Relaxed structures from a DFT study of interstitial Al at the Si core of the basal 90° Shockley partial in SiC (P63mc)

They can include metastable forms and reference structures, such as a clean host or a free molecule. Learned potentials proposed many of the starting structures, and made any amorphous part.

The defect in the perfect supercell (AlC448Si448, charge +1), relaxed in r2SCAN:
897
Lattice="18.6574 -20.1532 -1.5388 18.6574 20.1532 1.5388 0 0 12.3107" pbc="T T T"
Si 17.748 -17.599 0.016
C 17.763 -15.72 0.005
Si 15.983 -15.103 0.003
Si 21.324 -15.091 0.005
C 15.989 -13.219 0.001
C 21.324 -13.211 0.003
Si 14.211 -12.591 0.001
Si 19.545 -12.582 0.002
Si 24.88 -12.585 0.002
C 14.214 -10.698 0.001
C 19.546 -10.692 0.001
C 24.877 -10.694 0.002
Si 10.661 -10.08 0.001
Si 15.99 -10.072 0.001
Si 21.323 -10.068 0.001
Si 26.655 -10.073 0.001
C 10.662 -8.191 0
C 15.992 -8.185 0.001
C 21.323 -8.183 0.001
C 26.653 -8.186 0
Si 7.113 -7.572 0
Si 12.439 -7.558 0
Si 17.768 -7.553 0.001
Si 23.1 -7.553 0.001
Si 28.43 -7.558 0
C 7.118 -5.678 0
C 12.44 -5.664 0
C 17.769 -5.661 0
C 23.1 -5.66 0
C 28.43 -5.663 0.001
Si 5.345 -5.073 0
Si 10.664 -5.042 0
Si 15.993 -5.038 0
Si 21.323 -5.037 0
Si 26.652 -5.039 0
Si 31.98 -5.044 0.001
C 5.354 -3.179 0.002
C 10.664 -3.153 0
C 15.993 -3.15 0
C 26.652 -3.151 0
C 31.979 -3.153 0.001
C 21.323 -3.15 0
Si 3.567 -2.645 0.018
Si 8.889 -2.524 -0.001
Si 14.217 -2.52 0
Si 19.546 -2.519 0
Si 24.875 -2.52 0
Si 30.201 -2.522 0.001
Si 1.796 -1.154 -0.036
C 8.884 -0.627 -0.001
C 14.216 -0.626 0
C 19.546 -0.626 0
C 24.876 -0.626 0
C 30.201 -0.626 0.001
C 35.469 -0.635 0.011
Si 10.665 -0.002 -0.001
Si 15.993 -0.003 0
Si 21.323 -0.003 0
Si 26.651 -0.002 0.001
Si 31.971 -0.001 0.001
C 3.555 -0.636 0.074
C 18.657 -18.248 1.54
C 15.101 -15.735 1.541
C 20.432 -15.719 1.544
Si 18.653 -15.096 1.545
C 13.325 -13.226 1.54
C 18.656 -13.215 1.541
C 23.99 -13.218 1.541
Si 16.877 -12.587 1.54
Si 22.214 -12.583 1.541
C 11.55 -10.702 1.539
C 16.88 -10.696 1.54
C 22.212 -10.692 1.54
Si 13.326 -10.076 1.54
Si 18.657 -10.07 1.54
Si 23.99 -10.07 1.54
C 7.999 -8.196 1.54
C 13.327 -8.188 1.539
C 18.657 -8.184 1.539
C 23.988 -8.184 1.54
C 29.318 -8.19 1.539
Si 9.775 -7.562 1.54
Si 15.104 -7.555 1.54
Si 20.434 -7.552 1.539
Si 25.765 -7.555 1.539
C 9.776 -5.666 1.54
C 15.104 -5.662 1.539
C 20.434 -5.66 1.539
C 25.765 -5.662 1.539
C 31.094 -5.666 1.539
Si 8.002 -5.047 1.539
Si 13.328 -5.04 1.539
Si 18.657 -5.037 1.539
Si 23.987 -5.037 1.539
Si 29.316 -5.041 1.54
C 8.001 -3.155 1.54
C 13.328 -3.151 1.539
C 29.316 -3.152 1.54
C 18.658 -3.15 1.539
C 23.988 -3.15 1.539
Si 6.228 -2.531 1.541
Si 11.553 -2.521 1.538
Si 16.881 -2.52 1.539
Si 22.21 -2.519 1.539
Si 27.538 -2.52 1.54
Si 32.858 -2.525 1.545
C 0.898 -0.602 1.52
C 6.215 -0.626 1.536
C 11.551 -0.626 1.537
C 16.881 -0.626 1.539
C 22.211 -0.626 1.539
C 27.539 -0.626 1.54
C 32.853 -0.627 1.547
Si 8.004 0 1.537
Si 13.329 -0.003 1.538
Si 18.658 -0.003 1.539
Si 23.987 -0.003 1.539
Si 29.313 -0.002 1.541
C 7.997 1.889 1.538
C 13.327 1.886 1.538
C 18.657 1.885 1.539
C 23.988 1.885 1.539
C 29.317 1.886 1.54
C 34.642 1.892 1.543
Si 9.778 2.52 1.539
Si 15.105 2.516 1.539
Si 20.434 2.515 1.539
Si 25.763 2.516 1.539
Si 31.09 2.52 1.541
Si 4.468 2.555 1.544
C 4.446 4.436 1.539
C 9.774 4.414 1.539
C 15.103 4.41 1.539
C 20.434 4.409 1.539
C 25.765 4.41 1.539
C 31.095 4.414 1.54
Si 8.001 5.043 1.54
Si 13.327 5.034 1.539
Si 18.657 5.031 1.539
Si 23.988 5.031 1.539
Si 29.316 5.037 1.54
C 7.997 6.93 1.54
C 13.326 6.922 1.539
C 18.657 6.919 1.539
C 23.989 6.92 1.539
C 29.319 6.924 1.54
Si 16.88 7.548 1.539
Si 22.211 7.547 1.539
Si 11.55 7.556 1.539
Si 27.541 7.553 1.539
C 16.878 9.443 1.539
C 22.212 9.441 1.539
C 27.543 9.447 1.539
C 11.549 9.45 1.539
Si 13.325 10.071 1.539
Si 18.656 10.06 1.539
Si 23.991 10.061 1.539
C 18.655 11.95 1.539
C 23.993 11.948 1.539
C 13.325 11.961 1.539
Si 15.101 12.585 1.539
Si 20.434 12.572 1.539
C 15.101 14.484 1.539
C 20.433 14.47 1.539
Si 18.635 15.054 1.542
C 18.589 16.926 1.542
Si 16.847 17.601 1.542
Si 18.641 -20.124 1.564
Si 20.43 -17.597 1.561
Si 34.609 0.004 1.558
C 2.673 1.94 1.553
Si 2.768 0.116 1.689
Si 17.762 -17.621 3.087
C 17.767 -15.731 3.08
Si 15.987 -15.108 3.08
Si 21.326 -15.099 3.083
C 15.991 -13.223 3.079
C 21.324 -13.216 3.08
Si 14.213 -12.592 3.079
Si 19.547 -12.584 3.08
Si 24.88 -12.588 3.079
C 14.215 -10.7 3.078
C 19.546 -10.694 3.079
C 24.877 -10.696 3.078
Si 10.662 -10.08 3.078
Si 15.991 -10.073 3.079
Si 21.323 -10.068 3.079
Si 26.655 -10.074 3.078
C 10.663 -8.191 3.078
C 15.992 -8.186 3.078
C 21.322 -8.183 3.078
C 26.653 -8.187 3.078
Si 7.111 -7.567 3.079
Si 12.439 -7.558 3.078
Si 17.768 -7.553 3.078
Si 23.1 -7.553 3.078
Si 28.43 -7.558 3.078
C 7.112 -5.67 3.079
C 12.44 -5.664 3.078
C 17.769 -5.661 3.078
C 23.099 -5.66 3.078
C 28.429 -5.664 3.078
Si 5.337 -5.053 3.079
Si 10.665 -5.042 3.078
Si 15.993 -5.038 3.078
Si 21.322 -5.037 3.078
Si 26.652 -5.039 3.078
Si 31.979 -5.045 3.08
C 5.344 -3.156 3.083
C 10.665 -3.153 3.078
C 15.993 -3.151 3.078
C 26.652 -3.151 3.078
C 31.977 -3.154 3.082
C 21.323 -3.15 3.078
Si 3.568 -2.553 3.1
Si 8.891 -2.523 3.078
Si 14.218 -2.52 3.077
Si 19.546 -2.519 3.078
Si 24.875 -2.52 3.078
Si 30.2 -2.522 3.081
C 3.58 -0.636 3.129
C 8.887 -0.627 3.075
C 14.217 -0.626 3.076
C 19.546 -0.626 3.078
C 24.875 -0.626 3.078
C 30.2 -0.626 3.081
C 35.545 -0.627 3.07
Si 5.363 0.003 3.093
Si 10.667 -0.002 3.076
Si 15.994 -0.003 3.077
Si 21.322 -0.003 3.078
Si 26.651 -0.002 3.079
Si 31.97 -0.001 3.085
C 5.335 1.893 3.079
C 10.663 1.887 3.077
C 15.992 1.885 3.077
C 21.323 1.885 3.078
C 26.653 1.886 3.078
C 31.98 1.888 3.081
Si 7.118 2.525 3.08
Si 12.441 2.517 3.078
Si 17.769 2.515 3.078
Si 23.099 2.515 3.078
Si 28.427 2.518 3.079
Si 33.75 2.526 3.084
C 7.109 4.418 3.078
C 12.439 4.412 3.078
C 17.768 4.409 3.078
C 23.1 4.409 3.078
C 28.43 4.411 3.078
Si 10.664 5.038 3.078
Si 15.992 5.032 3.078
Si 21.322 5.03 3.078
Si 26.652 5.034 3.078
Si 31.979 5.041 3.08
Si 5.337 5.052 3.082
C 10.662 6.926 3.078
C 15.991 6.92 3.078
C 21.323 6.918 3.078
C 26.654 6.922 3.078
Si 19.546 7.546 3.078
Si 24.877 7.549 3.078
Si 8.887 7.56 3.079
Si 14.214 7.551 3.078
Si 30.205 7.557 3.079
C 14.212 9.446 3.078
C 19.545 9.441 3.078
C 24.878 9.443 3.079
C 8.884 9.454 3.078
Si 10.661 10.075 3.078
Si 15.989 10.064 3.078
Si 21.323 10.06 3.078
Si 26.655 10.068 3.079
C 21.324 11.949 3.079
C 15.987 11.953 3.079
Si 12.437 12.592 3.078
Si 17.764 12.57 3.083
Si 23.106 12.571 3.079
C 17.76 14.461 3.089
C 23.111 14.463 3.079
Si 15.986 15.099 3.082
Si 21.331 15.054 3.096
C 21.352 16.926 3.133
C 15.977 16.996 3.087
Si 19.553 17.519 3.063
C 18.659 -18.263 4.618
Si 20.436 -17.623 4.623
C 15.102 -15.738 4.617
C 20.434 -15.731 4.617
Si 18.657 -15.104 4.618
C 13.326 -13.226 4.617
C 18.658 -13.219 4.618
C 23.99 -13.22 4.616
Si 16.879 -12.589 4.618
Si 22.215 -12.582 4.617
C 11.55 -10.703 4.617
C 16.88 -10.697 4.617
C 22.213 -10.692 4.616
Si 13.326 -10.076 4.617
Si 18.657 -10.07 4.617
Si 23.99 -10.069 4.617
C 7.998 -8.194 4.617
C 13.327 -8.189 4.617
C 18.657 -8.184 4.617
C 23.988 -8.184 4.617
C 29.317 -8.19 4.617
Si 9.775 -7.562 4.617
Si 15.104 -7.555 4.617
Si 20.434 -7.552 4.617
Si 25.765 -7.555 4.617
C 9.776 -5.666 4.617
C 15.105 -5.662 4.617
C 20.434 -5.66 4.617
C 25.764 -5.662 4.617
C 31.092 -5.666 4.618
Si 8.001 -5.045 4.618
Si 13.329 -5.04 4.617
Si 18.657 -5.037 4.617
Si 23.987 -5.037 4.617
Si 29.315 -5.041 4.618
C 8.004 -3.154 4.618
C 13.33 -3.152 4.616
C 29.315 -3.152 4.618
C 18.658 -3.15 4.617
C 23.987 -3.15 4.617
Si 6.233 -2.526 4.621
Si 11.556 -2.521 4.616
Si 16.881 -2.52 4.617
Si 22.21 -2.519 4.617
Si 27.538 -2.52 4.618
Si 32.868 -2.524 4.617
C 0.893 -0.627 4.607
C 6.236 -0.628 4.62
C 11.555 -0.626 4.614
C 16.881 -0.626 4.616
C 22.211 -0.626 4.617
C 27.539 -0.626 4.618
C 32.874 -0.627 4.616
Si 2.67 0.006 4.639
Si 8.012 -0.001 4.618
Si 13.331 -0.002 4.615
Si 18.658 -0.003 4.617
Si 23.986 -0.003 4.617
Si 29.312 -0.002 4.619
Si 34.647 0 4.621
C 2.666 1.895 4.62
C 8.001 1.888 4.617
C 13.328 1.886 4.616
C 18.657 1.885 4.617
C 23.988 1.885 4.617
C 29.317 1.886 4.618
C 34.649 1.889 4.618
Si 4.448 2.528 4.621
Si 9.779 2.52 4.617
Si 15.105 2.516 4.616
Si 20.434 2.515 4.617
Si 25.763 2.516 4.617
Si 31.09 2.52 4.619
C 4.443 4.42 4.617
C 9.774 4.414 4.617
C 15.104 4.41 4.617
C 20.434 4.408 4.617
C 25.765 4.41 4.617
C 31.094 4.414 4.618
Si 8 5.042 4.618
Si 13.328 5.035 4.617
Si 18.657 5.03 4.617
Si 23.987 5.031 4.617
Si 29.316 5.037 4.618
C 7.997 6.929 4.617
C 13.326 6.923 4.617
C 18.657 6.919 4.617
C 23.989 6.92 4.617
C 29.319 6.924 4.617
Si 16.879 7.548 4.617
Si 22.211 7.547 4.617
Si 11.551 7.556 4.617
Si 27.541 7.553 4.617
C 16.878 9.442 4.617
C 22.212 9.441 4.617
C 27.543 9.447 4.617
C 11.549 9.45 4.617
Si 13.325 10.071 4.617
Si 18.656 10.058 4.618
Si 23.99 10.064 4.618
C 18.654 11.945 4.62
C 13.324 11.96 4.617
C 23.991 11.952 4.619
Si 15.1 12.586 4.618
Si 20.431 12.569 4.622
C 15.099 14.483 4.619
C 20.427 14.46 4.627
Si 18.652 15.083 4.623
C 18.652 16.981 4.622
Si 16.877 17.621 4.617
C 3.561 -0.628 6.138
Si 17.764 -17.623 6.152
C 17.766 -15.731 6.155
Si 15.988 -15.108 6.155
Si 21.325 -15.093 6.151
C 15.991 -13.222 6.156
C 21.325 -13.211 6.153
Si 14.213 -12.592 6.156
Si 19.546 -12.582 6.155
Si 24.88 -12.586 6.154
C 14.215 -10.7 6.156
C 19.546 -10.692 6.155
C 24.877 -10.695 6.155
Si 10.662 -10.08 6.156
Si 15.991 -10.072 6.155
Si 21.323 -10.068 6.156
Si 26.654 -10.074 6.155
C 10.663 -8.191 6.155
C 15.992 -8.186 6.155
C 21.323 -8.183 6.156
C 26.653 -8.187 6.156
Si 7.11 -7.565 6.156
Si 12.44 -7.559 6.155
Si 17.769 -7.553 6.156
Si 23.1 -7.553 6.156
Si 28.429 -7.558 6.156
C 7.11 -5.668 6.155
C 12.441 -5.665 6.155
C 17.769 -5.661 6.156
C 23.099 -5.66 6.156
C 28.428 -5.664 6.156
Si 5.334 -5.047 6.156
Si 10.666 -5.042 6.155
Si 15.993 -5.038 6.155
Si 21.322 -5.037 6.156
Si 26.651 -5.039 6.156
Si 31.98 -5.044 6.156
C 5.335 -3.154 6.155
C 10.668 -3.154 6.155
C 15.993 -3.151 6.155
C 26.651 -3.151 6.156
C 31.981 -3.153 6.155
C 21.323 -3.15 6.156
Si 3.557 -2.529 6.155
Si 8.896 -2.523 6.155
Si 14.218 -2.52 6.155
Si 19.546 -2.519 6.156
Si 24.874 -2.52 6.156
Si 30.203 -2.522 6.156
C 8.901 -0.627 6.151
C 14.216 -0.626 6.155
C 19.546 -0.626 6.155
C 24.875 -0.626 6.156
C 30.207 -0.626 6.156
C 35.54 -0.628 6.156
Si -0.003 0 6.159
Si 5.343 -0.001 6.153
Si 10.673 -0.002 6.153
Si 15.993 -0.003 6.155
Si 21.322 -0.003 6.156
Si 26.65 -0.002 6.156
Si 31.981 -0.002 6.156
C 5.333 1.889 6.155
C 10.665 1.887 6.155
C 15.992 1.885 6.155
C 21.322 1.885 6.156
C 26.652 1.886 6.156
C 31.983 1.887 6.156
Si 7.114 2.522 6.156
Si 12.442 2.518 6.155
Si 17.769 2.515 6.155
Si 23.099 2.515 6.156
Si 28.426 2.518 6.156
Si 33.755 2.522 6.157
C 7.109 4.416 6.155
C 12.439 4.412 6.155
C 17.768 4.409 6.155
C 23.1 4.409 6.156
C 28.43 4.412 6.156
Si 5.335 5.046 6.157
Si 10.665 5.038 6.155
Si 15.992 5.032 6.156
Si 21.322 5.03 6.156
Si 26.652 5.034 6.156
Si 31.98 5.04 6.156
C 10.662 6.926 6.155
C 15.991 6.92 6.156
C 21.323 6.918 6.156
C 26.654 6.922 6.156
Si 19.546 7.546 6.156
Si 24.877 7.55 6.156
Si 8.887 7.56 6.156
Si 14.215 7.552 6.156
Si 30.206 7.557 6.156
C 14.213 9.447 6.156
C 19.547 9.44 6.156
C 24.878 9.444 6.157
C 8.884 9.453 6.156
Si 10.661 10.075 6.156
Si 15.99 10.066 6.156
Si 21.324 10.061 6.157
Si 26.654 10.07 6.156
C 21.325 11.949 6.158
C 15.989 11.956 6.156
Si 12.436 12.591 6.156
Si 17.766 12.579 6.158
Si 23.101 12.583 6.156
C 17.764 14.476 6.16
C 23.1 14.482 6.155
Si 15.988 15.105 6.157
Si 21.322 15.096 6.157
C 15.99 16.999 6.155
C 21.322 16.993 6.163
Si 19.547 17.619 6.154
Si 18.644 -20.13 7.676
C 18.661 -18.248 7.697
Si 20.435 -17.579 7.684
C 15.102 -15.736 7.694
C 20.427 -15.7 7.682
Si 18.653 -15.089 7.688
C 13.326 -13.226 7.695
C 18.654 -13.21 7.694
C 23.991 -13.213 7.691
Si 16.876 -12.584 7.694
Si 22.213 -12.583 7.694
C 11.55 -10.702 7.694
C 16.879 -10.694 7.695
C 22.212 -10.692 7.695
Si 13.326 -10.076 7.694
Si 18.656 -10.069 7.694
Si 23.989 -10.07 7.694
C 7.998 -8.195 7.693
C 13.327 -8.188 7.694
C 18.657 -8.184 7.695
C 23.988 -8.184 7.694
C 29.317 -8.19 7.695
Si 9.775 -7.562 7.694
Si 15.104 -7.555 7.694
Si 20.434 -7.552 7.695
Si 25.765 -7.555 7.695
C 9.777 -5.667 7.693
C 15.105 -5.662 7.694
C 20.434 -5.66 7.694
C 25.764 -5.662 7.695
C 31.093 -5.666 7.694
Si 8.002 -5.046 7.693
Si 13.329 -5.04 7.694
Si 18.658 -5.037 7.694
Si 23.987 -5.037 7.695
Si 29.316 -5.041 7.694
C 8.006 -3.156 7.691
C 13.329 -3.152 7.694
C 23.987 -3.15 7.695
C 29.315 -3.152 7.694
C 18.658 -3.15 7.694
Si 6.235 -2.526 7.69
Si 11.555 -2.521 7.694
Si 16.881 -2.52 7.694
Si 22.21 -2.519 7.694
Si 27.538 -2.52 7.694
Si 32.867 -2.524 7.693
C 0.897 -0.629 7.704
C 6.252 -0.628 7.677
C 11.552 -0.626 7.695
C 16.881 -0.626 7.694
C 22.211 -0.626 7.694
C 27.54 -0.626 7.694
C 32.872 -0.627 7.695
Si 2.686 -0.007 7.668
Si 8.017 -0.001 7.686
Si 13.33 -0.002 7.695
Si 18.658 -0.003 7.694
Si 23.986 -0.003 7.695
Si 29.314 -0.002 7.693
Si 34.645 0 7.692
C 2.667 1.892 7.697
C 8.001 1.889 7.693
C 13.328 1.886 7.694
C 18.657 1.885 7.694
C 23.988 1.885 7.695
C 29.317 1.886 7.694
C 34.649 1.889 7.695
Si 4.447 2.528 7.694
Si 9.779 2.521 7.693
Si 15.105 2.516 7.694
Si 20.434 2.515 7.694
Si 25.763 2.516 7.695
Si 31.09 2.52 7.694
C 4.442 4.423 7.695
C 9.775 4.414 7.694
C 15.103 4.41 7.694
C 20.434 4.408 7.694
C 25.765 4.41 7.695
C 31.094 4.413 7.695
Si 8.001 5.041 7.693
Si 13.328 5.035 7.694
Si 18.657 5.03 7.694
Si 23.987 5.031 7.695
Si 29.316 5.037 7.695
C 7.997 6.929 7.694
C 13.326 6.923 7.694
C 18.657 6.918 7.694
C 23.989 6.919 7.694
C 29.319 6.924 7.695
Si 16.88 7.549 7.694
Si 22.212 7.547 7.694
Si 11.55 7.556 7.694
Si 27.541 7.553 7.694
C 16.879 9.444 7.694
C 22.213 9.441 7.695
C 27.543 9.448 7.694
C 11.549 9.45 7.695
Si 13.326 10.071 7.694
Si 18.657 10.062 7.694
Si 23.989 10.066 7.694
C 13.325 11.961 7.694
C 18.657 11.951 7.694
C 23.99 11.956 7.694
Si 15.1 12.588 7.694
Si 20.433 12.579 7.694
C 15.1 14.485 7.694
C 20.432 14.476 7.693
Si 18.656 15.101 7.693
C 18.657 16.997 7.692
Si 16.878 17.626 7.694
C 3.63 -0.679 9.111
Si 17.751 -17.598 9.217
C 17.767 -15.718 9.23
Si 15.985 -15.102 9.233
Si 21.325 -15.096 9.231
C 15.989 -13.219 9.234
C 21.323 -13.213 9.234
Si 14.211 -12.591 9.234
Si 19.545 -12.581 9.233
Si 24.88 -12.585 9.232
C 14.214 -10.698 9.234
C 19.545 -10.692 9.234
C 24.877 -10.694 9.233
Si 10.662 -10.08 9.233
Si 15.99 -10.071 9.233
Si 21.323 -10.068 9.233
Si 26.654 -10.074 9.233
C 10.663 -8.191 9.233
C 15.992 -8.185 9.233
C 21.323 -8.183 9.233
C 26.653 -8.187 9.233
Si 7.112 -7.568 9.232
Si 12.439 -7.558 9.233
Si 17.769 -7.553 9.233
Si 23.1 -7.553 9.233
Si 28.43 -7.558 9.233
C 7.114 -5.673 9.232
C 12.44 -5.664 9.233
C 17.769 -5.661 9.233
C 23.099 -5.66 9.233
C 28.429 -5.663 9.233
Si 5.34 -5.055 9.231
Si 10.665 -5.042 9.232
Si 15.993 -5.038 9.233
Si 21.323 -5.037 9.233
Si 26.652 -5.039 9.233
Si 31.979 -5.044 9.232
C 5.349 -3.167 9.227
C 10.665 -3.153 9.233
C 15.993 -3.15 9.233
C 26.652 -3.151 9.233
C 31.978 -3.154 9.23
C 21.323 -3.15 9.233
Si 3.577 -2.545 9.2
Si 8.891 -2.524 9.232
Si 14.217 -2.52 9.233
Si 19.546 -2.519 9.233
Si 24.875 -2.52 9.233
Si 30.2 -2.522 9.232
C 8.885 -0.627 9.234
C 14.216 -0.626 9.233
C 19.546 -0.626 9.233
C 24.876 -0.626 9.233
C 30.202 -0.626 9.232
C 35.54 -0.626 9.239
Si 5.358 -0.009 9.2
Si 10.666 -0.002 9.234
Si 15.993 -0.003 9.233
Si 21.322 -0.003 9.233
Si 26.651 -0.002 9.233
Si 31.972 -0.001 9.229
C 5.332 1.891 9.232
C 10.662 1.886 9.233
C 15.992 1.885 9.233
C 21.323 1.885 9.233
C 26.653 1.886 9.233
C 31.981 1.888 9.233
Si 7.113 2.523 9.23
Si 12.441 2.517 9.233
Si 17.769 2.515 9.233
Si 23.099 2.515 9.233
Si 28.427 2.518 9.233
Si 33.752 2.525 9.23
C 7.11 4.418 9.232
C 12.438 4.412 9.233
C 17.768 4.409 9.233
C 23.1 4.409 9.233
C 28.43 4.412 9.234
Si 10.664 5.038 9.233
Si 15.992 5.032 9.233
Si 21.322 5.03 9.233
Si 26.652 5.034 9.233
Si 31.98 5.041 9.233
Si 5.34 5.058 9.229
C 10.661 6.926 9.233
C 15.991 6.92 9.233
C 21.323 6.918 9.233
C 26.654 6.922 9.233
Si 19.546 7.547 9.233
Si 8.886 7.56 9.233
Si 14.215 7.552 9.233
Si 24.877 7.55 9.233
Si 30.205 7.557 9.233
C 14.213 9.447 9.233
C 19.546 9.441 9.232
C 24.878 9.444 9.232
C 8.884 9.454 9.233
Si 10.661 10.075 9.233
Si 15.99 10.066 9.233
Si 21.324 10.062 9.232
Si 26.655 10.069 9.233
C 15.989 11.956 9.232
C 21.324 11.951 9.231
Si 12.436 12.592 9.233
Si 17.766 12.578 9.23
Si 23.101 12.583 9.233
C 17.763 14.474 9.226
C 23.101 14.48 9.233
Si 15.988 15.104 9.231
Si 21.322 15.096 9.229
C 15.988 16.998 9.231
C 21.32 16.984 9.221
Si 19.549 17.618 9.231
Al 2.783 0.163 10.577
C 18.639 -18.215 10.773
Si 20.438 -17.591 10.764
C 15.102 -15.735 10.773
C 20.427 -15.71 10.783
Si 18.652 -15.091 10.775
C 13.325 -13.225 10.773
C 18.654 -13.212 10.773
C 23.991 -13.21 10.775
Si 16.876 -12.584 10.773
Si 22.213 -12.581 10.773
C 11.55 -10.702 10.772
C 16.879 -10.694 10.772
C 22.211 -10.692 10.773
Si 13.325 -10.075 10.772
Si 18.656 -10.069 10.773
Si 23.989 -10.07 10.773
C 7.999 -8.197 10.771
C 13.327 -8.188 10.772
C 18.657 -8.184 10.773
C 23.988 -8.184 10.772
C 29.318 -8.189 10.772
Si 9.775 -7.562 10.772
Si 15.103 -7.555 10.772
Si 20.434 -7.552 10.772
Si 25.765 -7.555 10.772
C 9.777 -5.667 10.771
C 15.104 -5.662 10.772
C 20.434 -5.66 10.772
C 25.765 -5.662 10.772
C 31.094 -5.665 10.772
Si 8.002 -5.047 10.77
Si 13.328 -5.04 10.772
Si 18.658 -5.037 10.772
Si 23.988 -5.037 10.772
Si 29.316 -5.041 10.772
C 8 -3.155 10.771
C 13.328 -3.151 10.772
C 29.316 -3.152 10.772
C 18.658 -3.15 10.772
C 23.988 -3.15 10.772
Si 6.224 -2.533 10.767
Si 11.553 -2.522 10.772
Si 16.881 -2.52 10.772
Si 22.211 -2.519 10.772
Si 27.538 -2.52 10.772
Si 32.859 -2.525 10.768
C 0.819 -0.635 10.808
C 6.207 -0.63 10.771
C 11.551 -0.626 10.772
C 16.881 -0.626 10.772
C 22.211 -0.626 10.772
C 27.54 -0.626 10.772
C 32.856 -0.627 10.768
Si 7.999 -0.001 10.772
Si 13.329 -0.003 10.772
Si 18.658 -0.003 10.772
Si 23.987 -0.003 10.772
Si 29.313 -0.002 10.772
Si 34.615 0.003 10.758
C 7.995 1.888 10.771
C 13.327 1.886 10.772
C 18.657 1.885 10.772
C 23.988 1.885 10.772
C 29.317 1.886 10.772
C 34.644 1.892 10.771
C 2.67 2.045 10.765
Si 9.777 2.519 10.771
Si 15.105 2.516 10.772
Si 20.434 2.515 10.772
Si 25.763 2.516 10.772
Si 31.09 2.52 10.772
Si 4.455 2.573 10.765
C 9.773 4.413 10.772
C 15.103 4.41 10.772
C 20.434 4.408 10.772
C 25.765 4.41 10.772
C 31.095 4.414 10.773
C 4.458 4.453 10.771
Si 8 5.043 10.77
Si 13.327 5.034 10.772
Si 18.657 5.031 10.772
Si 23.987 5.032 10.772
Si 29.316 5.037 10.773
C 7.997 6.93 10.772
C 13.326 6.923 10.772
C 18.657 6.919 10.772
C 23.989 6.92 10.772
C 29.319 6.924 10.772
Si 16.879 7.548 10.772
Si 22.211 7.548 10.772
Si 11.55 7.556 10.772
Si 27.541 7.553 10.772
C 16.878 9.443 10.772
C 22.212 9.442 10.771
C 27.543 9.447 10.771
C 11.549 9.45 10.772
Si 13.325 10.071 10.772
Si 18.656 10.059 10.771
Si 23.99 10.064 10.771
C 18.655 11.947 10.769
C 13.324 11.96 10.772
C 23.991 11.953 10.77
Si 15.101 12.586 10.771
Si 20.432 12.572 10.768
C 15.099 14.484 10.77
C 20.428 14.465 10.764
Si 18.65 15.08 10.763
C 18.643 16.974 10.755
Si 16.873 17.622 10.769
Si 5.356 0.022 12.31
Si 37.126 0.115 12.302
C 5.327 1.905 12.308
C 10.662 1.886 12.31
C 15.992 1.885 12.311
C 21.323 1.885 12.311
C 26.653 1.886 12.311
C 31.981 1.888 12.312
Si 7.117 2.528 12.309
Si 12.44 2.517 12.31
Si 17.769 2.515 12.311
Si 23.099 2.515 12.311
Si 28.427 2.517 12.311
Si 33.751 2.527 12.312
C 7.111 4.42 12.312
C 12.438 4.411 12.311
C 17.768 4.409 12.311
C 23.1 4.409 12.311
C 28.43 4.411 12.311
Si 10.663 5.037 12.311
Si 15.992 5.032 12.311
Si 21.322 5.03 12.311
Si 26.652 5.034 12.311
Si 31.979 5.041 12.312
Si 5.341 5.063 12.31
C 10.661 6.925 12.311
C 15.991 6.92 12.311
C 21.323 6.918 12.311
C 26.654 6.921 12.311
Si 19.546 7.547 12.311
Si 24.877 7.549 12.31
Si 8.886 7.56 12.311
Si 14.214 7.552 12.311
Si 30.205 7.557 12.311
C 14.213 9.446 12.311
C 19.545 9.441 12.31
C 24.878 9.443 12.31
C 8.884 9.454 12.311
Si 10.661 10.075 12.311
Si 15.989 10.064 12.311
Si 21.323 10.06 12.31
Si 26.655 10.068 12.31
C 21.324 11.949 12.309
C 15.987 11.953 12.31
Si 12.437 12.592 12.311
Si 17.764 12.571 12.306
Si 23.105 12.573 12.31
C 17.761 14.463 12.302
C 23.11 14.466 12.311
Si 15.986 15.101 12.308
Si 21.332 15.068 12.296
C 21.351 16.95 12.263
C 15.978 16.997 12.304
Si 19.523 17.508 12.312
